Relaxed point defects in K2CuAs (Cmcm)

Each is one defect in a periodic cell, named by the atoms that it adds and removes. Nearby atoms may have rearranged, and its site needn't be the most stable one. Unless it was free, the lattice is the bulk crystal's, which may come from another functional.

One As vacancy (As11Cu12K24, charge -3), relaxed in r2SCAN:
47
Lattice="10.0276 0 0 0 0 11.7 5.0138 -11.3471 0" pbc="T T T"
Cu 9.969 -7.609 0.098
Cu 0.147 -0.242 0.297
K 11.864 -10.258 1.446
K 8.357 -10.286 1.469
K 3.296 -6.354 1.461
K 6.729 -6.253 1.46
As 10.025 -5.677 1.458
K 1.808 -2.765 1.467
K 8.45 -2.616 1.47
As 5.148 -2.039 1.458
Cu 0.257 -0.226 2.63
Cu 10.036 -7.624 2.787
Cu 5.051 -3.753 3.019
K 13.428 -8.768 4.337
K 6.742 -8.726 4.334
K 3.264 -1.095 4.328
As 10.094 -9.309 4.427
As 4.986 -5.59 4.438
K 11.664 -4.973 4.397
K 8.341 -4.869 4.399
K 6.713 -1.066 4.369
As 9.981 -1.737 4.479
Cu 5.022 -3.755 5.883
Cu 15.002 -11.344 5.997
Cu 10.008 -7.605 6.01
K 8.251 -10.275 7.329
K 11.708 -10.267 7.298
As 4.979 -9.414 7.321
K 3.294 -6.454 7.273
K 6.732 -6.519 7.349
As 10.024 -5.671 7.336
K 1.673 -2.681 7.303
K 8.28 -2.706 7.321
As 4.983 -1.911 7.314
Cu 14.973 -11.334 8.659
Cu 9.964 -7.597 8.671
Cu 5.001 -3.75 8.746
As 9.994 -1.759 10.139
As 9.882 -9.339 10.201
K 13.211 -8.644 10.173
As 4.967 -5.594 10.172
K 8.318 -4.881 10.233
K 11.667 -4.889 10.226
K 3.257 -1.086 10.3
K 6.716 -1.05 10.254
K 6.552 -8.8 10.396
Cu 5.048 -3.758 11.598

One As vacancy (As11Cu12K24, charge -1), relaxed in r2SCAN:
47
Lattice="10.0276 0 0 0 0 11.7 5.0138 -11.3471 0" pbc="T T T"
Cu 10.066 -7.576 0.037
Cu 9.671 -0.321 0.243
K 8.125 -2.855 1.445
K 8.061 -10.261 1.459
K 11.636 -10.306 1.464
K 3.361 -6.291 1.465
K 6.755 -6.315 1.472
As 10.087 -5.734 1.464
K 1.517 -2.626 1.469
As 4.846 -2.01 1.462
Cu 9.654 -0.287 2.597
Cu 10.057 -7.579 2.885
Cu 4.945 -3.74 3.01
K 13.461 -8.809 4.294
K 6.72 -1.106 4.335
As 10.079 -9.377 4.365
As 5.053 -5.567 4.433
K 8.412 -4.877 4.426
K 11.761 -4.878 4.398
K 3.311 -1.085 4.401
K 6.781 -8.636 4.469
As 10.031 -1.693 4.466
Cu 10.087 -7.583 5.84
Cu 5.037 -3.745 5.886
Cu 5.077 -11.32 6.007
K 8.384 -10.239 7.316
K 11.813 -10.242 7.327
K 3.33 -6.503 7.33
K 6.711 -6.414 7.309
As 10.06 -5.781 7.308
K 1.727 -2.71 7.304
K 8.351 -2.649 7.299
As 5.048 -1.907 7.312
As 5.077 -9.419 7.355
Cu 5.07 -11.335 8.69
Cu 5.032 -3.742 8.741
Cu 10.091 -7.58 8.781
As 10.016 -1.798 10.126
K 6.815 -8.579 10.163
As 5.055 -5.563 10.193
K 8.407 -4.884 10.186
K 11.759 -4.884 10.233
K 3.279 -1.078 10.22
As 10.087 -9.375 10.253
K 6.712 -1.109 10.288
K 13.492 -8.818 10.386
Cu 4.945 -3.738 11.615

One As vacancy (As11Cu12K24, charge -2, atomic moments summing to 0.5 μB), relaxed in r2SCAN:
47
Lattice="10.0276 0 0 0 0 11.7 5.0138 -11.3471 0" pbc="T T T"
Cu 10.001 -7.595 0.086
Cu 0.189 -0.26 0.295
K 8.346 -10.301 1.468
K 11.876 -10.251 1.451
K 3.32 -6.335 1.46
K 6.732 -6.25 1.461
As 10.04 -5.699 1.465
K 1.82 -2.773 1.476
K 8.454 -2.62 1.46
As 5.139 -2.032 1.459
Cu 0.242 -0.245 2.633
Cu 9.993 -7.601 2.83
Cu 5.05 -3.746 3.015
K 6.682 -8.758 4.313
K 3.282 -1.091 4.336
As 10.03 -9.34 4.403
K 13.375 -8.731 4.366
As 5.001 -5.575 4.44
K 8.342 -4.885 4.404
K 11.68 -4.93 4.4
K 6.727 -1.086 4.363
As 10.01 -1.74 4.483
Cu 9.995 -7.599 5.941
Cu 5.019 -3.738 5.878
Cu 14.986 -11.341 5.991
K 8.253 -10.253 7.329
K 11.709 -10.262 7.296
As 4.977 -9.416 7.318
K 6.715 -6.505 7.346
K 3.308 -6.439 7.285
As 10.026 -5.721 7.318
K 1.663 -2.673 7.312
K 8.281 -2.716 7.321
As 4.979 -1.902 7.31
Cu 14.967 -11.335 8.656
Cu 9.992 -7.603 8.689
Cu 4.994 -3.729 8.752
As 9.986 -1.757 10.14
As 9.915 -9.345 10.225
K 13.227 -8.646 10.167
As 4.977 -5.575 10.177
K 8.325 -4.905 10.231
K 11.671 -4.89 10.22
K 3.25 -1.093 10.305
K 6.706 -1.065 10.253
K 6.547 -8.822 10.404
Cu 5.052 -3.748 11.604

One K vacancy (As12Cu12K23, charge -1), loosely relaxed in r2SCAN:
47
Lattice="10.0276 0 0 0 0 11.7 5.0138 -11.3471 0" pbc="T T T"
K 8.316 -10.176 1.456
K 11.705 -10.236 1.457
As 4.975 -9.685 1.458
K 3.992 -6.388 1.464
As 10.33 -5.839 1.459
K 1.736 -2.707 1.458
K 8.346 -2.707 1.46
As 5.041 -1.989 1.463
Cu 10.146 -7.614 2.924
Cu 5.011 -3.73 3.007
Cu 9.994 -0.067 3.004
K 8.267 -5.03 4.132
K 6.689 -8.506 4.168
K 13.303 -8.635 4.341
As 9.979 -9.396 4.401
K 11.707 -4.907 4.383
As 10 -1.882 4.433
K 3.275 -1.077 4.386
K 6.707 -1.097 4.404
As 4.99 -5.516 4.507
Cu 10.012 -7.58 5.85
Cu 4.999 -3.699 5.941
Cu 10.006 -0.019 5.855
K 8.25 -10.165 7.309
K 11.671 -10.209 7.309
As 4.961 -9.544 7.312
K 3.298 -6.473 7.309
K 6.698 -6.472 7.308
As 9.983 -5.775 7.312
K 8.266 -2.799 7.307
K 1.677 -2.707 7.307
As 4.974 -1.814 7.319
Cu 4.998 -3.698 8.682
Cu 10.021 -7.577 8.765
Cu 10.003 -0.01 8.776
As 4.984 -5.509 10.104
As 9.978 -9.396 10.217
K 11.705 -4.912 10.235
As 9.999 -1.886 10.184
K 3.276 -1.075 10.232
K 6.705 -1.095 10.208
K 13.309 -8.639 10.272
K 6.691 -8.506 10.446
K 8.268 -5.037 10.491
Cu 5.016 -3.729 11.606
Cu 9.991 -0.061 11.606
Cu 10.146 -7.613 11.698

One interstitial As atom (As13Cu12K24, charge +1), relaxed in r2SCAN:
49
Lattice="10.0276 0 0 0 0 11.7 5.0138 -11.3471 0" pbc="T T T"
Cu 0.109 -0.002 0.07
As 11.086 -8.178 0.77
As 9.973 -5.863 1.339
K 6.701 -6.488 1.444
K 8.41 -2.813 1.435
K 1.774 -2.647 1.444
As 5.104 -2.042 1.438
K 8.569 -10.268 1.462
As 5.265 -9.544 1.513
K 3.509 -6.345 1.468
K 12.197 -10.761 1.911
Cu 10.037 -7.694 2.924
Cu 5.052 -3.798 2.944
Cu 0.182 -0.027 2.935
As 10.017 -1.867 4.332
K 6.798 -8.659 4.415
K 13.448 -8.639 4.355
As 4.995 -5.561 4.45
K 8.283 -4.908 4.438
K 11.695 -4.937 4.37
K 3.321 -1.123 4.376
As 10.113 -9.37 4.53
K 6.665 -1.28 4.527
Cu 0.034 -0.01 5.75
Cu 10.002 -7.565 5.95
Cu 5.019 -3.799 5.96
K 8.327 -10.31 7.311
K 11.805 -10.249 7.291
As 5.054 -9.594 7.265
K 3.288 -6.506 7.326
K 6.689 -6.506 7.335
As 9.996 -5.626 7.275
K 1.735 -2.657 7.311
K 8.401 -2.55 7.286
As 5.048 -1.948 7.385
Cu 9.941 -7.487 8.593
Cu 5.044 -11.345 8.781
Cu 4.996 -3.802 8.776
K 8.122 -4.554 10.009
As 9.977 -9.283 10.111
K 6.628 -8.721 10.21
As 4.985 -5.636 10.201
K 11.729 -4.889 10.227
K 13.414 -8.72 10.306
As 10.032 -1.774 10.275
K 3.316 -1.127 10.274
K 6.714 -0.999 10.28
Cu 9.568 -7.192 11.068
Cu 5.048 -3.795 11.615

One interstitial As atom (As13Cu12K24, charge -1), loosely relaxed in r2SCAN:
49
Lattice="10.0276 0 0 0 0 11.7 5.0138 -11.3471 0" pbc="T T T"
Cu 5.056 -3.753 0
Cu 9.899 -7.563 0.092
As 14.413 -11.012 0.846
K 1.568 -2.543 1.379
K 7.929 -10.291 1.525
K 6.712 -6.309 1.529
K 3.314 -6.164 1.541
As 10.007 -5.741 1.531
K 8.328 -2.641 1.499
As 4.984 -2.004 1.513
K 11.444 -10.091 1.555
As 4.869 -8.947 2.095
Cu 9.903 -7.552 3.014
Cu 5.027 -3.713 3.079
Cu 4.95 -11.119 3.215
K 11.668 -4.881 4.342
As 9.854 -9.446 4.387
K 8.313 -4.873 4.407
As 10.1 -1.789 4.419
K 3.367 -1.106 4.418
K 6.8 -0.972 4.371
As 4.991 -5.513 4.537
K 6.663 -8.526 4.669
K 13.103 -8.463 4.666
Cu 14.995 -11.298 5.841
Cu 9.935 -7.64 5.814
Cu 5.106 -3.703 5.949
K 1.936 -2.908 7.059
K 8.334 -2.818 7.105
As 10.082 -5.863 7.249
K 8.173 -10.347 7.419
K 11.602 -10.205 7.382
As 4.875 -9.513 7.389
K 6.748 -6.525 7.441
K 3.395 -6.444 7.422
As 5.147 -1.889 7.379
Cu 10.08 -0.246 8.399
Cu 9.947 -7.628 8.755
Cu 5.138 -3.763 8.775
As 10.236 -2.34 9.57
K 11.732 -5.095 10.23
K 8.368 -4.98 10.207
K 3.493 -1.23 10.224
As 9.852 -9.343 10.307
As 5.051 -5.572 10.253
K 7.021 -1.049 10.288
K 6.471 -8.801 10.434
K 13.248 -8.713 10.437
Cu 0.391 -0.51 10.81

One interstitial As atom (As13Cu12K24, charge -3), loosely relaxed in r2SCAN:
49
Lattice="10.0276 0 0 0 0 11.7 5.0138 -11.3471 0" pbc="T T T"
Cu 10.036 -7.644 0.001
Cu 10.05 -0.2 0.323
Cu 5.085 -3.537 0.645
K 6.686 -6.51 1.307
As 10.075 -5.763 1.392
K 8.323 -10.157 1.535
K 11.71 -10.185 1.527
K 3.41 -6.515 1.469
K 1.796 -2.789 1.507
K 8.222 -2.758 1.507
As 5.011 -9.682 1.705
As 4.961 -1.598 1.854
Cu 10.06 -7.535 2.846
Cu 9.995 -0.214 3.048
Cu 5.013 -3.659 3.118
As 10.02 -9.233 4.406
K 6.684 -8.578 4.435
K 13.352 -8.633 4.418
As 5.007 -5.59 4.441
K 8.279 -4.997 4.393
K 11.763 -4.963 4.44
As 9.984 -2.11 4.403
K 3.15 -0.907 4.418
K 6.794 -0.926 4.421
Cu 4.955 -3.638 5.751
Cu 9.993 -0.216 5.753
Cu 10.045 -7.521 5.945
As 4.976 -1.565 7.011
As 5.005 -9.709 7.143
K 11.706 -10.151 7.304
K 8.332 -10.138 7.29
K 1.755 -2.776 7.326
K 8.157 -2.792 7.318
K 3.355 -6.556 7.374
As 10.012 -5.777 7.438
K 6.605 -6.457 7.524
Cu 4.895 -3.538 8.185
Cu 9.991 -0.248 8.49
Cu 10.026 -7.631 8.861
K 6.683 -9.317 10.248
K 6.603 -1.319 10.233
As 10.021 -9.489 10.273
K 13.371 -9.364 10.274
As 4.924 -6.808 10.276
K 12.002 -5.151 10.253
K 8.447 -4.982 10.284
As 5.209 -4.374 10.255
As 10.012 -1.757 10.277
K 3.384 -1.332 10.263

One interstitial As atom (As13Cu12K24, charge -2, atomic moments summing to 0.4 μB), loosely relaxed in r2SCAN:
49
Lattice="10.0276 0 0 0 0 11.7 5.0138 -11.3471 0" pbc="T T T"
Cu 10.011 -0.192 0.28
Cu 5.025 -3.481 0.594
K 6.668 -6.489 1.314
As 10.066 -5.785 1.409
K 8.336 -10.152 1.531
K 11.697 -10.179 1.526
K 3.393 -6.527 1.463
K 1.755 -2.769 1.509
K 8.209 -2.776 1.501
As 5.01 -9.702 1.687
As 4.966 -1.612 1.871
Cu 10.052 -7.528 2.909
Cu 5.011 -3.664 3.112
Cu 9.996 -0.206 3.059
As 10.019 -9.261 4.42
K 6.689 -8.601 4.424
K 13.352 -8.641 4.413
As 5.025 -5.606 4.42
K 8.299 -5.005 4.407
K 11.769 -4.964 4.429
As 9.98 -2.107 4.403
K 3.137 -0.906 4.411
K 6.806 -0.926 4.414
Cu 5.002 -3.667 5.74
Cu 9.994 -0.209 5.744
Cu 10.053 -7.529 5.939
As 4.965 -1.594 6.966
As 4.992 -9.73 7.15
K 11.685 -10.167 7.299
K 8.327 -10.146 7.298
K 1.732 -2.756 7.321
K 8.184 -2.78 7.325
K 3.37 -6.555 7.374
As 10.045 -5.787 7.436
K 6.63 -6.466 7.518
Cu 4.936 -3.494 8.206
Cu 9.994 -0.203 8.582
Cu 10.036 -7.638 8.865
As 5.24 -4.394 10.249
K 6.608 -1.313 10.247
As 10.016 -9.494 10.274
K 6.693 -9.285 10.263
K 13.344 -9.316 10.269
As 4.921 -6.809 10.267
K 12.004 -5.12 10.26
K 8.47 -5.012 10.273
As 10.008 -1.791 10.281
K 3.373 -1.305 10.258
Cu 10.035 -7.644 11.698

One interstitial K atom (As12Cu12K25, charge +1), relaxed in r2SCAN:
49
Lattice="10.0276 0 0 0 0 11.7 5.0138 -11.3471 0" pbc="T T T"
K 12.389 -7.979 1.182
K 8.509 -10.227 1.446
As 5.149 -9.686 1.436
K 6.54 -6.518 1.446
As 9.888 -5.763 1.449
K 8.244 -2.858 1.441
K 1.454 -2.346 1.426
As 4.929 -2.145 1.443
K 3.285 -5.144 1.508
K 11.945 -10.949 1.565
Cu 9.925 -7.527 2.99
Cu 10.006 -0.021 3.029
Cu 5.182 -3.676 3.194
As 10.174 -9.427 4.291
K 6.818 -8.707 4.342
K 13.488 -8.681 4.432
As 4.972 -5.621 4.441
K 8.27 -4.919 4.406
As 9.956 -1.886 4.399
K 3.281 -1.132 4.372
K 11.609 -4.921 4.464
K 6.708 -1.116 4.567
Cu 10.058 -7.621 5.757
Cu 10.038 -0.054 5.821
Cu 4.977 -3.796 5.888
As 5.116 -9.581 7.249
K 8.419 -10.237 7.292
K 11.77 -10.204 7.283
K 3.277 -6.464 7.283
K 6.66 -6.524 7.301
As 9.967 -5.876 7.288
K 8.311 -2.776 7.299
K 1.679 -2.691 7.288
As 4.99 -1.983 7.332
Cu 10.048 -0.056 8.685
Cu 10.055 -7.596 8.843
Cu 4.964 -3.805 8.774
K 13.539 -8.754 10.01
K 11.604 -4.904 10.13
As 9.959 -1.859 10.15
K 6.703 -1.08 10.11
K 6.818 -8.718 10.234
As 4.924 -5.67 10.187
K 8.232 -4.896 10.177
K 3.286 -1.121 10.228
As 10.173 -9.4 10.309
Cu 5.143 -3.718 11.423
Cu 9.996 -0.007 11.531
Cu 9.79 -7.478 11.563

One interstitial Cu atom (As12Cu13K24, charge +1), relaxed in r2SCAN:
49
Lattice="10.0276 0 0 0 0 11.7 5.0138 -11.3471 0" pbc="T T T"
Cu 14.647 -11.254 0.082
K 11.202 -10.616 1.431
K 7.773 -10.423 1.44
As 4.329 -9.337 1.45
Cu 12.262 -7.963 1.446
K 7.287 -6.612 1.441
As 10.725 -6.049 1.435
K 4.153 -5.898 1.446
K 1.528 -2.732 1.445
K 8.139 -2.684 1.442
As 4.8 -2.166 1.436
Cu 14.661 -11.242 2.824
Cu 10.177 -7.734 2.949
Cu 5.239 -3.69 3.136
As 10.004 -1.716 4.225
As 9.662 -9.439 4.394
K 6.39 -8.742 4.392
K 8.697 -4.912 4.411
K 12.106 -4.917 4.377
K 3.298 -1.194 4.38
K 6.687 -1.023 4.438
K 13.06 -8.599 4.496
As 5.446 -5.56 4.483
Cu 14.892 -11.338 5.757
Cu 10.016 -7.635 5.843
Cu 5.197 -3.715 5.867
K 8.108 -10.327 7.295
K 11.492 -10.195 7.294
As 4.797 -9.616 7.289
K 7.042 -6.596 7.291
K 3.659 -6.392 7.293
As 10.374 -5.838 7.295
K 8.244 -2.684 7.28
K 1.57 -2.618 7.29
As 4.914 -1.91 7.287
Cu 5.205 -3.724 8.683
Cu 14.886 -11.345 8.829
Cu 10.003 -7.611 8.779
K 13.056 -8.588 10.087
As 5.439 -5.553 10.1
K 6.699 -1.027 10.138
As 9.669 -9.435 10.193
K 6.387 -8.729 10.193
K 8.68 -4.918 10.174
K 12.093 -4.915 10.209
K 3.309 -1.19 10.205
As 10.003 -1.724 10.363
Cu 5.226 -3.672 11.418
Cu 10.185 -7.72 11.608

As in place of one K atom (As13Cu12K23, charge +2), loosely relaxed in r2SCAN:
48
Lattice="10.0276 0 0 0 0 11.7 5.0138 -11.3471 0" pbc="T T T"
Cu 5.255 -4.08 0.275
K 3.397 -6.667 1.337
K 8.169 -10.175 1.43
K 11.534 -10.204 1.438
As 4.782 -9.716 1.448
K 1.799 -2.583 1.435
K 8.425 -2.598 1.493
As 5.11 -1.988 1.453
As 9.092 -5.961 1.582
As 6.507 -5.816 1.856
Cu 5.31 -3.811 2.821
Cu 0.115 -0.012 3.009
Cu 9.792 -7.54 3.119
K 6.786 -8.637 4.195
As 5.191 -5.694 4.224
K 6.943 -0.99 4.333
As 10.12 -9.389 4.416
K 13.433 -8.759 4.393
K 11.802 -4.938 4.375
As 10.24 -1.839 4.4
K 3.48 -1.077 4.364
K 8.385 -4.754 4.571
Cu 5.251 -3.795 5.606
Cu 10.041 -7.54 5.817
Cu 0.154 -0.007 5.851
As 5.17 -2.047 7.111
K 11.671 -10.233 7.319
As 4.983 -9.565 7.309
K 6.769 -6.591 7.301
K 3.338 -6.503 7.305
As 10.056 -5.776 7.318
K 1.824 -2.723 7.324
K 8.5 -2.635 7.302
K 8.254 -10.231 7.363
Cu 5.078 -3.8 8.575
Cu 9.971 -7.539 8.813
Cu 0.065 -0.017 8.786
K 13.313 -8.758 10.14
As 4.723 -5.418 10.145
K 8.084 -4.831 10.219
As 10.103 -1.867 10.215
K 3.433 -1.27 10.196
K 6.773 -1.127 10.21
As 9.974 -9.345 10.26
K 11.471 -4.986 10.264
K 6.587 -8.39 10.54
Cu 9.582 -7.553 11.639
Cu 0.071 -0.033 11.606

As in place of one K atom (As13Cu12K23, charge -2), loosely relaxed in r2SCAN:
48
Lattice="10.0276 0 0 0 0 11.7 5.0138 -11.3471 0" pbc="T T T"
As 8.312 -6.594 1.448
K 8.21 -10.116 1.461
K 11.55 -10.017 1.464
As 4.856 -9.752 1.459
K 4.956 -6.376 1.45
As 11.085 -6.267 1.468
K 8.209 -2.978 1.462
K 1.679 -2.785 1.462
As 4.954 -1.986 1.462
Cu 9.873 -7.635 2.998
Cu 9.904 -0.121 2.981
Cu 4.892 -3.654 3.115
K 6.669 -8.504 4.148
K 13.15 -8.465 4.158
K 8.228 -4.997 4.304
K 6.669 -1.025 4.336
K 11.693 -4.932 4.395
As 9.938 -1.929 4.426
K 3.201 -1.044 4.383
As 9.933 -9.449 4.507
As 4.925 -5.473 4.596
Cu 9.92 -0.021 5.814
Cu 9.933 -7.572 5.861
Cu 4.903 -3.64 5.956
K 8.197 -10.208 7.314
K 11.682 -10.222 7.306
As 4.928 -9.572 7.302
K 3.227 -6.534 7.312
K 6.652 -6.54 7.306
As 9.947 -5.751 7.313
K 1.628 -2.709 7.313
K 8.184 -2.746 7.305
As 4.926 -1.765 7.306
Cu 4.912 -3.64 8.658
Cu 9.942 -7.57 8.766
Cu 9.916 -0.024 8.784
As 4.939 -5.468 10.029
As 9.946 -9.444 10.125
K 11.698 -4.935 10.233
As 9.944 -1.926 10.19
K 3.212 -1.049 10.241
K 8.231 -4.995 10.315
K 6.678 -1.03 10.279
K 6.69 -8.491 10.475
K 13.177 -8.474 10.451
Cu 4.905 -3.65 11.512
Cu 9.896 -7.623 11.625
Cu 9.91 -0.115 11.628

As in place of one K atom (As13Cu12K23, charge -4), relaxed in r2SCAN:
48
Lattice="10.0276 0 0 0 0 11.7 5.0138 -11.3471 0" pbc="T T T"
Cu 9.834 -7.528 0.129
As 11.6 -6.423 1.433
K 8.134 -10.077 1.463
K 11.437 -10.045 1.456
As 4.752 -9.895 1.463
As 7.91 -6.772 1.465
K 4.824 -6.223 1.461
K 8.178 -3.053 1.468
K 1.741 -2.966 1.462
As 4.96 -1.999 1.471
Cu 9.844 -7.524 2.743
Cu 9.869 -0.276 2.948
Cu 4.969 -3.602 3.212
K 13.043 -8.285 3.897
K 6.62 -8.447 4.038
K 8.237 -5.098 4.245
K 6.723 -0.944 4.341
As 9.901 -9.351 4.424
K 11.691 -4.995 4.359
K 3.2 -1 4.373
As 9.959 -2.02 4.475
As 4.949 -5.416 4.7
Cu 9.95 -0.104 5.85
Cu 9.975 -7.56 5.86
Cu 4.947 -3.544 5.992
K 8.244 -10.133 7.311
K 11.686 -10.118 7.312
As 4.954 -9.633 7.314
K 3.26 -6.604 7.317
K 6.713 -6.579 7.321
As 10.004 -5.754 7.323
K 1.706 -2.774 7.306
K 8.178 -2.819 7.315
As 4.959 -1.618 7.287
Cu 4.943 -3.54 8.585
Cu 9.978 -7.569 8.781
Cu 9.948 -0.105 8.777
As 4.954 -5.379 9.925
As 9.886 -9.384 10.191
K 11.715 -4.971 10.25
As 9.962 -2.019 10.152
K 3.202 -1.006 10.236
K 6.721 -0.961 10.273
K 8.256 -5.093 10.395
K 6.613 -8.456 10.597
K 13.032 -8.288 10.709
Cu 4.973 -3.584 11.423
Cu 9.876 -0.274 11.677

As in place of one K atom (As13Cu12K23, charge +1, atomic moments summing to 0.6 μB), loosely relaxed in r2SCAN:
48
Lattice="10.0276 0 0 0 0 11.7 5.0138 -11.3471 0" pbc="T T T"
Cu 9.719 -7.602 0.101
Cu 5.235 -4.008 0.246
K 8.165 -10.325 1.414
K 11.559 -10.208 1.447
As 4.799 -9.77 1.449
K 3.558 -6.676 1.365
K 1.701 -2.655 1.445
As 5.024 -1.946 1.449
K 8.352 -2.564 1.489
As 9.308 -5.812 1.561
As 6.627 -5.663 1.8
Cu 5.286 -3.798 2.814
Cu 9.835 -7.607 2.931
Cu 0.065 -0.074 3.017
K 6.781 -8.559 4.026
As 5.167 -5.634 4.261
K 11.767 -4.976 4.332
K 6.878 -0.994 4.343
As 10.072 -9.36 4.386
K 13.427 -8.776 4.396
As 10.191 -1.878 4.439
K 3.418 -1.081 4.384
K 8.387 -4.767 4.575
Cu 5.213 -3.779 5.678
Cu 10.033 -7.548 5.831
Cu 0.077 -0.008 5.847
As 5.142 -2.012 7.163
K 8.221 -10.202 7.348
K 11.637 -10.213 7.318
As 4.959 -9.558 7.312
K 6.764 -6.597 7.287
K 3.351 -6.469 7.317
As 10.062 -5.768 7.312
K 1.8 -2.755 7.32
K 8.458 -2.64 7.313
Cu 5.058 -3.799 8.598
Cu 10.016 -7.554 8.778
Cu 0.084 -0.016 8.787
As 4.806 -5.46 10.146
K 13.348 -8.774 10.17
K 8.136 -4.852 10.212
As 10.099 -1.906 10.182
K 3.4 -1.261 10.176
K 6.778 -1.097 10.215
As 9.985 -9.313 10.283
K 11.507 -5.024 10.302
K 6.65 -8.369 10.635
Cu 10.024 -0.102 11.605

As in place of one K atom (As13Cu12K23, charge -1, atomic moments summing to 0.6 μB), loosely relaxed in r2SCAN:
48
Lattice="10.0276 0 0 0 0 11.7 5.0138 -11.3471 0" pbc="T T T"
K 8.204 -10.153 1.467
K 11.574 -10.109 1.464
As 4.865 -9.734 1.458
As 8.425 -6.544 1.456
K 4.936 -6.386 1.463
As 11.003 -6.259 1.459
K 8.213 -2.912 1.46
K 1.681 -2.75 1.46
As 4.954 -1.987 1.462
Cu 9.876 -7.643 3.031
Cu 9.916 -0.106 2.978
Cu 4.893 -3.648 3.119
K 6.643 -8.542 4.18
K 13.187 -8.503 4.194
K 8.208 -4.951 4.335
K 11.699 -4.915 4.39
As 9.942 -1.92 4.418
K 3.208 -1.076 4.392
K 6.67 -1.049 4.357
As 9.925 -9.425 4.487
As 4.929 -5.48 4.577
Cu 9.92 -0.018 5.812
Cu 9.929 -7.559 5.863
Cu 4.9 -3.655 5.961
K 8.186 -10.227 7.311
K 11.675 -10.225 7.31
As 4.918 -9.57 7.305
K 3.233 -6.518 7.313
K 6.641 -6.527 7.306
As 9.948 -5.747 7.309
K 1.628 -2.701 7.309
K 8.198 -2.713 7.307
As 4.931 -1.778 7.306
Cu 4.911 -3.65 8.659
Cu 9.934 -7.559 8.752
Cu 9.916 -0.022 8.791
As 4.936 -5.476 10.044
As 9.938 -9.415 10.144
K 11.706 -4.915 10.231
As 9.946 -1.919 10.199
K 3.214 -1.078 10.232
K 8.214 -4.944 10.284
K 6.674 -1.054 10.26
K 6.652 -8.531 10.441
K 13.201 -8.524 10.416
Cu 4.901 -3.649 11.51
Cu 9.892 -7.641 11.588
Cu 9.92 -0.101 11.631

As in place of one K atom (As13Cu12K23, charge -3, atomic moments summing to 0.6 μB), relaxed in r2SCAN:
48
Lattice="10.0276 0 0 0 0 11.7 5.0138 -11.3471 0" pbc="T T T"
Cu 9.867 -7.537 0.087
K 8.17 -10.083 1.463
K 11.492 -10.063 1.459
As 4.811 -9.854 1.458
As 8.109 -6.622 1.465
As 11.547 -6.479 1.45
K 4.851 -6.33 1.461
K 8.195 -2.978 1.467
K 1.726 -2.918 1.463
As 4.961 -1.99 1.472
Cu 9.878 -7.536 2.83
Cu 9.905 -0.193 3.013
Cu 4.948 -3.633 3.157
K 13.081 -8.367 3.993
K 6.646 -8.446 4.065
K 8.207 -5.014 4.309
K 6.704 -0.981 4.349
As 9.89 -9.382 4.435
K 11.676 -4.987 4.36
K 3.21 -1.018 4.375
As 9.962 -1.992 4.464
As 4.923 -5.444 4.646
Cu 9.905 -7.562 5.846
Cu 9.934 -0.084 5.849
Cu 4.963 -3.581 5.96
K 8.212 -10.164 7.313
K 11.653 -10.139 7.313
As 4.92 -9.611 7.308
K 3.24 -6.578 7.313
K 6.665 -6.562 7.317
As 9.961 -5.764 7.318
K 1.697 -2.76 7.306
K 8.199 -2.779 7.308
As 4.962 -1.676 7.286
Cu 4.96 -3.594 8.589
Cu 9.905 -7.571 8.782
Cu 9.928 -0.079 8.777
As 4.924 -5.408 9.973
As 9.886 -9.394 10.19
As 9.962 -1.993 10.154
K 3.217 -1.028 10.242
K 8.213 -5.013 10.322
K 11.681 -4.978 10.255
K 6.7 -0.998 10.267
K 6.642 -8.452 10.557
K 13.075 -8.365 10.62
Cu 4.948 -3.63 11.491
Cu 9.901 -0.198 11.608

As in place of one Cu atom (As13Cu11K24, charge +2), loosely relaxed in r2SCAN:
48
Lattice="10.0276 0 0 0 0 11.7 5.0138 -11.3471 0" pbc="T T T"
Cu 5.046 -3.799 0.056
K 11.678 -10.203 1.385
As 5.081 -9.847 1.443
As 10.104 -5.741 1.448
K 8.422 -10.233 1.492
K 3.37 -6.463 1.478
K 6.79 -6.455 1.461
K 1.707 -2.634 1.503
K 8.347 -2.621 1.505
As 5.029 -1.975 1.479
Cu 10.062 -7.532 2.922
Cu 5.035 -3.795 2.918
Cu 0.16 -0.055 3.136
As 5.077 -5.618 4.348
As 10.047 -9.325 4.396
K 6.764 -8.659 4.44
K 13.357 -8.711 4.397
K 8.389 -4.914 4.387
K 11.775 -4.915 4.372
K 3.35 -1.118 4.418
K 6.711 -1.089 4.4
As 10.028 -1.863 4.51
Cu 5.047 -3.807 5.802
Cu 10.068 -7.541 5.88
Cu 10.032 -0.061 5.974
K 8.349 -10.248 7.313
K 11.696 -10.237 7.341
As 5.011 -9.522 7.318
K 6.763 -6.451 7.33
K 3.376 -6.381 7.25
As 10.096 -5.741 7.341
K 8.29 -2.751 7.317
K 1.719 -2.742 7.31
As 5.004 -2.03 7.288
Cu 5.042 -11.308 8.768
Cu 10.004 -7.553 8.776
Cu 5.045 -3.798 8.777
K 13.128 -8.398 10.087
As 9.907 -9.356 10.232
K 6.636 -8.652 10.242
As 10.122 -1.867 10.228
K 6.59 -1.173 10.179
K 3.351 -1.103 10.238
As 5.009 -5.568 10.267
K 8.337 -4.936 10.261
K 11.743 -4.891 10.275
As 14.326 -11.164 11.201
Cu 10.001 -7.554 11.697
